Relaxed surfaces of AgNi4Bi5 (Cmcm)

Miller indices refer to the conventional cell with roughly a = 20.9 Å, b = 7.3 Å, c = 5.3 Å. A slab's termination, or an adsorbate's site, needn't be the most stable one. Unless it was free, the lattice is the bulk crystal's, which may come from another functional.

A (100) slab (2 Ag, 10 Bi and 8 Ni atoms), relaxed in RPBE with the first 8 atoms held:
20
Lattice="5.433 0 0 0 7.4639 0 0 0 23.0206" pbc="T T F"
Ag 0 0 5.963
Ag 2.717 0 5.963
Bi 1.358 2.77 6.081
Bi 4.075 4.694 6.081
Ni 0 3.732 8.275
Ni 2.717 3.732 8.275
Bi 4.075 1.37 8.364
Bi 1.358 6.094 8.364
Ni 0 0 10.329
Ni 2.717 0 10.329
Bi 1.358 2.477 10.339
Bi 4.075 4.987 10.339
Bi 4.075 1.362 12.372
Bi 1.358 6.102 12.372
Ni 0 3.732 12.515
Ni 2.717 3.732 12.515
Ni 0 0 14.158
Ni 2.717 0 14.158
Bi 1.358 2.329 14.5
Bi 4.075 5.135 14.5

A (100) slab with CO2H added as an adsorbate (4 Ag, 20 Bi, 1 C, 1 H, 16 Ni and 2 O atoms), relaxed in RPBE with the first 16 atoms held:
44
Lattice="5.433 7.4639 0 -5.433 7.4639 0 0 0 23.0206" pbc="T T F"
Ag 0 0 5.963
Ag -2.717 7.464 5.963
Ag 0 7.464 5.963
Ag 2.717 7.464 5.963
Bi 1.358 2.77 6.081
Bi -1.358 4.694 6.081
Bi 1.358 10.234 6.081
Bi -1.358 12.158 6.081
Ni -2.717 3.732 8.275
Ni 0 3.732 8.275
Ni 2.717 3.732 8.275
Ni 0 11.196 8.275
Bi -4.075 6.094 8.364
Bi 1.358 6.094 8.364
Bi -1.358 8.834 8.364
Bi 4.075 8.834 8.364
Bi 1.358 2.436 10.312
Bi -1.376 5.009 10.329
Ni -2.722 7.442 10.325
Ni -0.008 7.485 10.336
Ni 2.728 7.491 10.334
Bi 1.352 9.944 10.349
Bi -1.34 12.466 10.337
Ni 0.001 14.903 10.342
Bi 1.371 6.113 12.344
Ni 0.002 3.748 12.399
Bi -4.059 6.132 12.418
Bi -1.42 8.773 12.438
Bi 4.1 8.81 12.406
Ni -2.704 11.203 12.401
Ni -2.715 3.729 12.538
Ni 0.005 11.188 12.541
Ni 0.029 7.435 14.179
Ni 2.7 7.444 14.185
Ni -0.013 0.024 14.384
Bi 1.344 2.483 14.417
Ni -2.695 7.446 14.356
Bi -1.238 5.055 14.46
Bi 1.359 9.77 14.5
Bi -1.43 12.541 14.473
C -4.671 7.131 16.076
O -3.435 6.95 16.219
H 4.543 7.262 16.991
O 0.044 14.58 17.237

A (100) slab with CO2H added as an adsorbate (4 Ag, 20 Bi, 1 C, 1 H, 16 Ni and 2 O atoms), relaxed in RPBE with the first 16 atoms held:
44
Lattice="5.433 7.4639 0 -5.433 7.4639 0 0 0 23.0206" pbc="T T F"
Ag 0 0 5.963
Ag -2.717 7.464 5.963
Ag 0 7.464 5.963
Ag 2.717 7.464 5.963
Bi 1.358 2.77 6.081
Bi -1.358 4.694 6.081
Bi 1.358 10.234 6.081
Bi -1.358 12.158 6.081
Ni -2.717 3.732 8.275
Ni 0 3.732 8.275
Ni 2.717 3.732 8.275
Ni 0 11.196 8.275
Bi -4.075 6.094 8.364
Bi 1.358 6.094 8.364
Bi -1.358 8.834 8.364
Bi 4.075 8.834 8.364
Bi 1.375 2.459 10.322
Bi -1.358 5.013 10.304
Ni -5.419 7.446 10.343
Ni 2.701 7.446 10.343
Ni -2.715 7.475 10.346
Ni -0.002 7.475 10.348
Bi 1.342 9.922 10.322
Bi -1.358 12.46 10.36
Ni 0.004 3.701 12.399
Bi -4.001 6.125 12.439
Bi 1.284 6.126 12.44
Bi 4.074 8.807 12.357
Bi -1.361 8.861 12.377
Ni 2.714 11.166 12.399
Ni 2.705 3.762 12.526
Ni 0.013 11.222 12.528
Ni -5.408 7.491 14.164
Ni 2.695 7.49 14.165
Bi -1.358 4.938 14.408
Ni -2.609 7.54 14.376
Ni -0.108 7.543 14.375
Bi 1.289 2.385 14.471
Bi 1.431 9.849 14.472
Bi -1.357 12.648 14.472
C -1.361 7.916 15.953
O -1.355 9.269 16.353
O -1.368 7.052 16.839
H -1.359 9.238 17.335

A (100) slab with CO2H added as an adsorbate (4 Ag, 20 Bi, 1 C, 1 H, 16 Ni and 2 O atoms), relaxed in RPBE with the first 16 atoms held:
44
Lattice="5.433 7.4639 0 -5.433 7.4639 0 0 0 23.0206" pbc="T T F"
Ag 0 0 5.963
Ag -2.717 7.464 5.963
Ag 0 7.464 5.963
Ag 2.717 7.464 5.963
Bi 1.358 2.77 6.081
Bi -1.358 4.694 6.081
Bi 1.358 10.234 6.081
Bi -1.358 12.158 6.081
Ni -2.717 3.732 8.275
Ni 0 3.732 8.275
Ni 2.717 3.732 8.275
Ni 0 11.196 8.275
Bi -4.075 6.094 8.364
Bi 1.358 6.094 8.364
Bi -1.358 8.834 8.364
Bi 4.075 8.834 8.364
Bi 1.358 2.444 10.31
Bi -1.387 5.009 10.334
Ni -2.729 7.444 10.338
Ni -0.011 7.489 10.332
Ni 2.728 7.489 10.332
Bi -1.33 12.473 10.334
Ni 0.012 14.908 10.338
Bi 1.358 9.952 10.35
Bi 1.358 6.101 12.325
Ni -0.015 3.736 12.399
Bi -1.41 8.782 12.43
Bi 4.126 8.782 12.43
Ni -2.701 11.2 12.4
Bi -4.075 6.187 12.491
Ni 0.011 11.21 12.537
Ni 2.705 11.21 12.537
Ni 0.04 7.438 14.161
Ni 2.677 7.438 14.161
Bi 1.358 2.507 14.409
Bi -1.25 5.07 14.448
Ni -2.682 7.506 14.399
Ni 5.398 7.506 14.399
Bi -1.466 12.534 14.448
Bi 1.358 9.777 14.484
O -5.218 7.212 16.367
O -2.932 7.213 16.366
C -4.075 7.153 16.919
H -4.075 7.036 18.022

A (100) slab with CO2H added as an adsorbate (4 Ag, 20 Bi, 1 C, 1 H, 16 Ni and 2 O atoms), relaxed in RPBE with the first 16 atoms held:
44
Lattice="5.433 7.4639 0 -5.433 7.4639 0 0 0 23.0206" pbc="T T F"
Ag 0 0 5.963
Ag -2.717 7.464 5.963
Ag 0 7.464 5.963
Ag 2.717 7.464 5.963
Bi 1.358 2.77 6.081
Bi -1.358 4.694 6.081
Bi 1.358 10.234 6.081
Bi -1.358 12.158 6.081
Ni -2.717 3.732 8.275
Ni 0 3.732 8.275
Ni 2.717 3.732 8.275
Ni 0 11.196 8.275
Bi -4.075 6.094 8.364
Bi 1.358 6.094 8.364
Bi -1.358 8.834 8.364
Bi 4.075 8.834 8.364
Bi 1.369 2.464 10.335
Bi -1.351 5.019 10.301
Ni 2.699 7.442 10.34
Ni -2.715 7.481 10.326
Ni 0.004 7.485 10.329
Bi 1.342 9.93 10.342
Ni 0.008 14.908 10.345
Bi -1.356 12.444 10.353
Bi 4.065 8.812 12.346
Ni 0.003 3.711 12.416
Bi -4.015 6.14 12.438
Bi 1.299 6.139 12.445
Bi -1.37 8.791 12.382
Ni 2.717 11.191 12.395
Ni -2.71 11.195 12.545
Ni 0.017 11.172 12.577
Ni -0.008 0.025 14.174
Ni 2.752 7.466 14.183
Ni -2.718 7.477 14.35
Ni -0.003 7.498 14.341
Bi -1.366 4.976 14.405
Bi 1.252 2.389 14.463
Bi 1.472 9.811 14.495
Bi -1.346 12.617 14.488
O -1.302 7.916 15.826
C -1.239 8.866 16.743
O -0.336 9.69 16.882
H -2.109 8.854 17.435
